Relaxed structures from a DFT study of Ir(C2H4)(CO)3 adsorbed on Ir(111)

They can include metastable forms and reference structures, such as a clean host or a free molecule. Learned potentials proposed many of the starting structures, and made any amorphous part.

A slab (C5H4Ir97O3), relaxed in rev-vdW-DF2 with the first 64 atoms held:
109
Lattice="10.9144 0 0 -5.4572 9.4522 0 0 0 30" pbc="T T F"
Ir 1.364 0.788 6
Ir 4.093 0.788 6
Ir 6.822 0.788 6
Ir 9.55 0.788 6
Ir 0 3.151 6
Ir 2.729 3.151 6
Ir 5.457 3.151 6
Ir 8.186 3.151 6
Ir -1.364 5.514 6
Ir 1.364 5.514 6
Ir 4.093 5.514 6
Ir 6.822 5.514 6
Ir -2.729 7.877 6
Ir 0 7.877 6
Ir 2.729 7.877 6
Ir 5.457 7.877 6
Ir 0 0 8.228
Ir 2.729 0 8.228
Ir 5.457 0 8.228
Ir 8.186 0 8.228
Ir -1.364 2.363 8.228
Ir 1.364 2.363 8.228
Ir 4.093 2.363 8.228
Ir 6.822 2.363 8.228
Ir -2.729 4.726 8.228
Ir 0 4.726 8.228
Ir 2.729 4.726 8.228
Ir 5.457 4.726 8.228
Ir -4.093 7.089 8.228
Ir -1.364 7.089 8.228
Ir 1.364 7.089 8.228
Ir 4.093 7.089 8.228
Ir 0 1.575 10.456
Ir 2.729 1.575 10.456
Ir 5.457 1.575 10.456
Ir 8.186 1.575 10.456
Ir -1.364 3.938 10.456
Ir 1.364 3.938 10.456
Ir 4.093 3.938 10.456
Ir 6.822 3.938 10.456
Ir -2.729 6.301 10.456
Ir 0 6.301 10.456
Ir 2.729 6.301 10.456
Ir 5.457 6.301 10.456
Ir -4.093 8.665 10.456
Ir -1.364 8.665 10.456
Ir 1.364 8.665 10.456
Ir 4.093 8.665 10.456
Ir 1.364 0.788 12.684
Ir 4.093 0.788 12.684
Ir 6.822 0.788 12.684
Ir 9.55 0.788 12.684
Ir 0 3.151 12.684
Ir 2.729 3.151 12.684
Ir 5.457 3.151 12.684
Ir 8.186 3.151 12.684
Ir -1.364 5.514 12.684
Ir 1.364 5.514 12.684
Ir 4.093 5.514 12.684
Ir 6.822 5.514 12.684
Ir -2.729 7.877 12.684
Ir 0 7.877 12.684
Ir 2.729 7.877 12.684
Ir 5.457 7.877 12.684
Ir -0.004 0.009 14.897
Ir -1.361 2.381 14.915
Ir 1.37 2.377 14.904
Ir 4.094 2.373 14.899
Ir 6.829 2.365 14.89
Ir -2.704 4.716 14.929
Ir 0.01 4.742 14.903
Ir 2.729 4.731 14.88
Ir 5.453 4.726 14.897
Ir -4.086 7.081 14.899
Ir -1.348 7.075 14.912
Ir 1.354 7.069 14.917
Ir 4.093 7.074 14.893
Ir 0.001 9.446 14.898
Ir 2.729 9.445 14.894
Ir -2.726 9.45 14.893
Ir 0.015 1.546 17.083
Ir 2.738 1.529 17.072
Ir 8.177 1.547 17.072
Ir 5.461 1.574 17.08
Ir 1.354 3.891 17.083
Ir 6.784 3.924 17.079
Ir -2.757 6.32 17.076
Ir 5.492 6.317 17.073
Ir 2.75 6.352 17.14
Ir -4.095 8.662 17.078
Ir -1.372 8.683 17.075
Ir 1.377 8.676 17.072
Ir 4.095 8.657 17.075
Ir -1.421 3.908 17.245
Ir 4.124 3.913 17.183
Ir -0.033 6.355 17.283
C 2.742 4.718 18.439
C -1.711 3.992 19.296
C -0.082 6.453 19.273
Ir 0.201 4.382 19.386
O 2.423 4.72 19.65
O 8.266 3.837 20.007
O -0.207 7.243 20.141
H 1.323 2.792 21.241
C 0.332 3.251 21.207
H -0.513 2.565 21.3
C 0.177 4.614 21.555
H -0.796 4.992 21.874
H 1.038 5.213 21.852

A slab (C5H4Ir97O3), relaxed in rev-vdW-DF2 with the first 64 atoms held:
109
Lattice="10.9144 0 0 -5.4572 9.4522 0 0 0 30" pbc="T T F"
Ir 1.364 0.788 6
Ir 4.093 0.788 6
Ir 6.822 0.788 6
Ir 9.55 0.788 6
Ir 0 3.151 6
Ir 2.729 3.151 6
Ir 5.457 3.151 6
Ir 8.186 3.151 6
Ir -1.364 5.514 6
Ir 1.364 5.514 6
Ir 4.093 5.514 6
Ir 6.822 5.514 6
Ir -2.729 7.877 6
Ir 0 7.877 6
Ir 2.729 7.877 6
Ir 5.457 7.877 6
Ir 0 0 8.228
Ir 2.729 0 8.228
Ir 5.457 0 8.228
Ir 8.186 0 8.228
Ir -1.364 2.363 8.228
Ir 1.364 2.363 8.228
Ir 4.093 2.363 8.228
Ir 6.822 2.363 8.228
Ir -2.729 4.726 8.228
Ir 0 4.726 8.228
Ir 2.729 4.726 8.228
Ir 5.457 4.726 8.228
Ir -4.093 7.089 8.228
Ir -1.364 7.089 8.228
Ir 1.364 7.089 8.228
Ir 4.093 7.089 8.228
Ir 0 1.575 10.456
Ir 2.729 1.575 10.456
Ir 5.457 1.575 10.456
Ir 8.186 1.575 10.456
Ir -1.364 3.938 10.456
Ir 1.364 3.938 10.456
Ir 4.093 3.938 10.456
Ir 6.822 3.938 10.456
Ir -2.729 6.301 10.456
Ir 0 6.301 10.456
Ir 2.729 6.301 10.456
Ir 5.457 6.301 10.456
Ir -4.093 8.665 10.456
Ir -1.364 8.665 10.456
Ir 1.364 8.665 10.456
Ir 4.093 8.665 10.456
Ir 1.364 0.788 12.684
Ir 4.093 0.788 12.684
Ir 6.822 0.788 12.684
Ir 9.55 0.788 12.684
Ir 0 3.151 12.684
Ir 2.729 3.151 12.684
Ir 5.457 3.151 12.684
Ir 8.186 3.151 12.684
Ir -1.364 5.514 12.684
Ir 1.364 5.514 12.684
Ir 4.093 5.514 12.684
Ir 6.822 5.514 12.684
Ir -2.729 7.877 12.684
Ir 0 7.877 12.684
Ir 2.729 7.877 12.684
Ir 5.457 7.877 12.684
Ir 0.01 0.001 14.888
Ir 2.749 0.001 14.931
Ir 1.393 2.346 14.93
Ir 4.094 2.35 14.915
Ir 6.815 2.362 14.907
Ir 9.549 2.361 14.895
Ir -0.001 4.719 14.906
Ir 2.72 4.718 14.872
Ir 5.453 4.713 14.905
Ir 8.185 4.726 14.883
Ir -4.085 7.086 14.9
Ir -1.366 7.11 14.937
Ir 1.357 7.087 14.897
Ir 4.092 7.078 14.893
Ir -0.003 9.444 14.878
Ir 2.718 9.447 14.899
Ir 8.225 1.542 17.08
Ir -0.024 1.563 17.073
Ir 5.489 1.552 17.092
Ir -1.374 3.925 17.074
Ir 1.373 3.948 17.072
Ir -2.75 6.252 17.07
Ir 0.021 6.262 17.078
Ir 2.737 6.285 17.075
Ir 5.453 6.329 17.082
Ir -4.128 8.638 17.07
Ir 1.382 8.645 17.076
Ir 4.094 8.651 17.072
Ir 6.847 3.92 17.209
Ir 4.082 3.971 17.157
Ir 2.671 1.58 17.285
Ir -1.363 8.582 17.255
C 5.45 3.194 18.501
C 2.543 1.567 19.278
C -1.608 8.378 19.284
Ir 4.47 0.779 19.388
O 5.299 2.889 19.7
O -1.956 7.502 20.008
O 1.789 1.845 20.141
C 5.525 0.315 21.203
H 6.415 0.951 21.237
H 0.249 8.693 21.277
C 4.266 0.847 21.565
H 3.458 0.184 21.876
H 4.17 1.89 21.871

A slab (C5H4Ir97O3), relaxed in rev-vdW-DF2 with the first 64 atoms held:
109
Lattice="10.9144 0 0 -5.4572 9.4522 0 0 0 30" pbc="T T F"
Ir 1.364 0.788 6
Ir 4.093 0.788 6
Ir 6.822 0.788 6
Ir 9.55 0.788 6
Ir 0 3.151 6
Ir 2.729 3.151 6
Ir 5.457 3.151 6
Ir 8.186 3.151 6
Ir -1.364 5.514 6
Ir 1.364 5.514 6
Ir 4.093 5.514 6
Ir 6.822 5.514 6
Ir -2.729 7.877 6
Ir 0 7.877 6
Ir 2.729 7.877 6
Ir 5.457 7.877 6
Ir 0 0 8.228
Ir 2.729 0 8.228
Ir 5.457 0 8.228
Ir 8.186 0 8.228
Ir -1.364 2.363 8.228
Ir 1.364 2.363 8.228
Ir 4.093 2.363 8.228
Ir 6.822 2.363 8.228
Ir -2.729 4.726 8.228
Ir 0 4.726 8.228
Ir 2.729 4.726 8.228
Ir 5.457 4.726 8.228
Ir -4.093 7.089 8.228
Ir -1.364 7.089 8.228
Ir 1.364 7.089 8.228
Ir 4.093 7.089 8.228
Ir 0 1.575 10.456
Ir 2.729 1.575 10.456
Ir 5.457 1.575 10.456
Ir 8.186 1.575 10.456
Ir -1.364 3.938 10.456
Ir 1.364 3.938 10.456
Ir 4.093 3.938 10.456
Ir 6.822 3.938 10.456
Ir -2.729 6.301 10.456
Ir 0 6.301 10.456
Ir 2.729 6.301 10.456
Ir 5.457 6.301 10.456
Ir -4.093 8.665 10.456
Ir -1.364 8.665 10.456
Ir 1.364 8.665 10.456
Ir 4.093 8.665 10.456
Ir 1.364 0.788 12.684
Ir 4.093 0.788 12.684
Ir 6.822 0.788 12.684
Ir 9.55 0.788 12.684
Ir 0 3.151 12.684
Ir 2.729 3.151 12.684
Ir 5.457 3.151 12.684
Ir 8.186 3.151 12.684
Ir -1.364 5.514 12.684
Ir 1.364 5.514 12.684
Ir 4.093 5.514 12.684
Ir 6.822 5.514 12.684
Ir -2.729 7.877 12.684
Ir 0 7.877 12.684
Ir 2.729 7.877 12.684
Ir 5.457 7.877 12.684
Ir 0.001 0 14.887
Ir 2.743 0.008 14.892
Ir 5.465 0.022 14.919
Ir 8.183 0.001 14.879
Ir -1.366 2.37 14.909
Ir 1.374 2.366 14.895
Ir 4.114 2.368 14.935
Ir 6.824 2.358 14.91
Ir -0.013 4.712 14.908
Ir 2.738 4.718 14.898
Ir 5.454 4.695 14.936
Ir 8.187 4.702 14.932
Ir -1.363 7.087 14.891
Ir 1.367 7.085 14.899
Ir 4.1 7.078 14.893
Ir 6.822 7.072 14.895
Ir 0.023 1.548 17.068
Ir 2.713 1.545 17.072
Ir 8.255 1.526 17.105
Ir 1.358 3.929 17.057
Ir 6.836 3.975 17.098
Ir -2.715 6.311 17.076
Ir 0.008 6.313 17.064
Ir 2.726 6.325 17.064
Ir 5.471 6.325 17.07
Ir -1.373 8.646 17.068
Ir 1.389 8.63 17.069
Ir -4.081 8.654 17.074
Ir 4.106 8.659 17.07
Ir -1.326 3.935 17.229
Ir 5.467 1.535 17.297
Ir 4.065 3.962 17.307
C 3.747 4.021 19.122
C 5.559 1.292 19.263
Ir 7.151 2.626 19.256
C -1.117 3.963 19.367
H -0.028 3.889 19.551
H -1.454 4.955 19.7
H 9.555 1.875 19.937
C 9.077 2.856 20.091
O 5.1 0.688 20.168
O 3.508 4.051 20.254
C 6.56 3.712 20.649
H 9.002 3.074 21.168
O 6.282 4.464 21.482

A slab (C5H4Ir97O3), relaxed in rev-vdW-DF2 with the first 64 atoms held:
109
Lattice="10.9144 0 0 -5.4572 9.4522 0 0 0 30" pbc="T T F"
Ir 1.364 0.788 6
Ir 4.093 0.788 6
Ir 6.822 0.788 6
Ir 9.55 0.788 6
Ir 0 3.151 6
Ir 2.729 3.151 6
Ir 5.457 3.151 6
Ir 8.186 3.151 6
Ir -1.364 5.514 6
Ir 1.364 5.514 6
Ir 4.093 5.514 6
Ir 6.822 5.514 6
Ir -2.729 7.877 6
Ir 0 7.877 6
Ir 2.729 7.877 6
Ir 5.457 7.877 6
Ir 0 0 8.228
Ir 2.729 0 8.228
Ir 5.457 0 8.228
Ir 8.186 0 8.228
Ir -1.364 2.363 8.228
Ir 1.364 2.363 8.228
Ir 4.093 2.363 8.228
Ir 6.822 2.363 8.228
Ir -2.729 4.726 8.228
Ir 0 4.726 8.228
Ir 2.729 4.726 8.228
Ir 5.457 4.726 8.228
Ir -4.093 7.089 8.228
Ir -1.364 7.089 8.228
Ir 1.364 7.089 8.228
Ir 4.093 7.089 8.228
Ir 0 1.575 10.456
Ir 2.729 1.575 10.456
Ir 5.457 1.575 10.456
Ir 8.186 1.575 10.456
Ir -1.364 3.938 10.456
Ir 1.364 3.938 10.456
Ir 4.093 3.938 10.456
Ir 6.822 3.938 10.456
Ir -2.729 6.301 10.456
Ir 0 6.301 10.456
Ir 2.729 6.301 10.456
Ir 5.457 6.301 10.456
Ir -4.093 8.665 10.456
Ir -1.364 8.665 10.456
Ir 1.364 8.665 10.456
Ir 4.093 8.665 10.456
Ir 1.364 0.788 12.684
Ir 4.093 0.788 12.684
Ir 6.822 0.788 12.684
Ir 9.55 0.788 12.684
Ir 0 3.151 12.684
Ir 2.729 3.151 12.684
Ir 5.457 3.151 12.684
Ir 8.186 3.151 12.684
Ir -1.364 5.514 12.684
Ir 1.364 5.514 12.684
Ir 4.093 5.514 12.684
Ir 6.822 5.514 12.684
Ir -2.729 7.877 12.684
Ir 0 7.877 12.684
Ir 2.729 7.877 12.684
Ir 5.457 7.877 12.684
Ir 0.007 0.006 14.896
Ir -1.351 2.369 14.905
Ir 1.371 2.378 14.919
Ir 4.095 2.357 14.892
Ir 6.827 2.359 14.895
Ir -2.698 4.723 14.919
Ir -0.001 4.726 14.91
Ir 2.718 4.706 14.914
Ir 5.463 4.721 14.898
Ir -4.079 7.087 14.883
Ir -1.357 7.084 14.896
Ir 1.362 7.079 14.898
Ir 4.091 7.078 14.898
Ir -2.724 9.443 14.901
Ir 0.004 9.432 14.907
Ir 2.732 9.451 14.895
Ir 0.001 1.535 17.071
Ir 2.776 1.534 17.074
Ir 5.473 1.559 17.081
Ir 8.196 1.567 17.077
Ir 4.14 3.92 17.074
Ir 6.833 3.921 17.081
Ir -2.786 6.277 17.113
Ir 0.075 6.288 17.143
Ir 2.771 6.304 17.074
Ir 5.471 6.29 17.077
Ir -4.121 8.674 17.071
Ir 1.418 8.674 17.075
Ir 4.107 8.653 17.081
Ir -1.368 3.902 17.157
Ir -1.352 8.684 17.176
Ir 1.419 3.893 17.259
C -1.379 7.085 18.437
C 1.441 3.548 19.231
Ir -0.1 4.834 19.401
O -1.42 6.806 19.645
O 2.07 2.924 20.021
H 1.058 7.201 20.23
C -1.236 3.628 20.318
H 2.348 5.875 20.268
C 1.319 6.172 20.486
O 9.001 2.896 20.891
C 0.558 5.465 21.432
H -0.285 5.953 21.923
H 0.988 4.607 21.951

A slab (C5H4Ir97O3), relaxed in rev-vdW-DF2 with the first 64 atoms held:
109
Lattice="10.9144 0 0 -5.4572 9.4522 0 0 0 30" pbc="T T F"
Ir 1.364 0.788 6
Ir 4.093 0.788 6
Ir 6.822 0.788 6
Ir 9.55 0.788 6
Ir 0 3.151 6
Ir 2.729 3.151 6
Ir 5.457 3.151 6
Ir 8.186 3.151 6
Ir -1.364 5.514 6
Ir 1.364 5.514 6
Ir 4.093 5.514 6
Ir 6.822 5.514 6
Ir -2.729 7.877 6
Ir 0 7.877 6
Ir 2.729 7.877 6
Ir 5.457 7.877 6
Ir 0 0 8.228
Ir 2.729 0 8.228
Ir 5.457 0 8.228
Ir 8.186 0 8.228
Ir -1.364 2.363 8.228
Ir 1.364 2.363 8.228
Ir 4.093 2.363 8.228
Ir 6.822 2.363 8.228
Ir -2.729 4.726 8.228
Ir 0 4.726 8.228
Ir 2.729 4.726 8.228
Ir 5.457 4.726 8.228
Ir -4.093 7.089 8.228
Ir -1.364 7.089 8.228
Ir 1.364 7.089 8.228
Ir 4.093 7.089 8.228
Ir 0 1.575 10.456
Ir 2.729 1.575 10.456
Ir 5.457 1.575 10.456
Ir 8.186 1.575 10.456
Ir -1.364 3.938 10.456
Ir 1.364 3.938 10.456
Ir 4.093 3.938 10.456
Ir 6.822 3.938 10.456
Ir -2.729 6.301 10.456
Ir 0 6.301 10.456
Ir 2.729 6.301 10.456
Ir 5.457 6.301 10.456
Ir -4.093 8.665 10.456
Ir -1.364 8.665 10.456
Ir 1.364 8.665 10.456
Ir 4.093 8.665 10.456
Ir 1.364 0.788 12.684
Ir 4.093 0.788 12.684
Ir 6.822 0.788 12.684
Ir 9.55 0.788 12.684
Ir 0 3.151 12.684
Ir 2.729 3.151 12.684
Ir 5.457 3.151 12.684
Ir 8.186 3.151 12.684
Ir -1.364 5.514 12.684
Ir 1.364 5.514 12.684
Ir 4.093 5.514 12.684
Ir 6.822 5.514 12.684
Ir -2.729 7.877 12.684
Ir 0 7.877 12.684
Ir 2.729 7.877 12.684
Ir 5.457 7.877 12.684
Ir 8.19 0.002 14.902
Ir -1.357 2.363 14.896
Ir 1.368 2.355 14.895
Ir 4.093 2.354 14.895
Ir 6.824 2.364 14.891
Ir -2.72 4.735 14.892
Ir 0.002 4.738 14.9
Ir 2.731 4.73 14.892
Ir 5.464 4.736 14.893
Ir -4.072 7.102 14.925
Ir -1.37 7.092 14.91
Ir 1.356 7.09 14.897
Ir 4.102 7.095 14.893
Ir -5.423 9.437 14.935
Ir -2.72 9.439 14.925
Ir -0.019 9.438 14.924
Ir -0.003 1.604 17.078
Ir 2.723 1.628 17.069
Ir 5.486 1.618 17.061
Ir 8.195 1.583 17.076
Ir -1.351 3.933 17.072
Ir 1.375 3.946 17.076
Ir 4.101 3.945 17.078
Ir 6.838 3.938 17.065
Ir -2.742 6.257 17.09
Ir 0.022 6.291 17.096
Ir 2.733 6.299 17.081
Ir 5.426 6.288 17.07
Ir 1.407 8.663 17.072
Ir 4.078 8.661 17.077
Ir -4.129 8.682 17.323
Ir -1.291 8.727 17.266
C -1.179 9.168 19.198
C -4.221 8.763 19.263
Ir -2.404 7.487 19.394
O 4.801 0.49 19.93
C -3.396 5.937 19.894
O -4.802 9.163 20.205
O 6.984 5.061 20.422
H -0.246 7.633 21.084
C -1.231 7.178 21.205
H -1.219 6.121 21.477
C -2.342 7.987 21.549
H -2.221 9.064 21.661
H -3.199 7.556 22.068
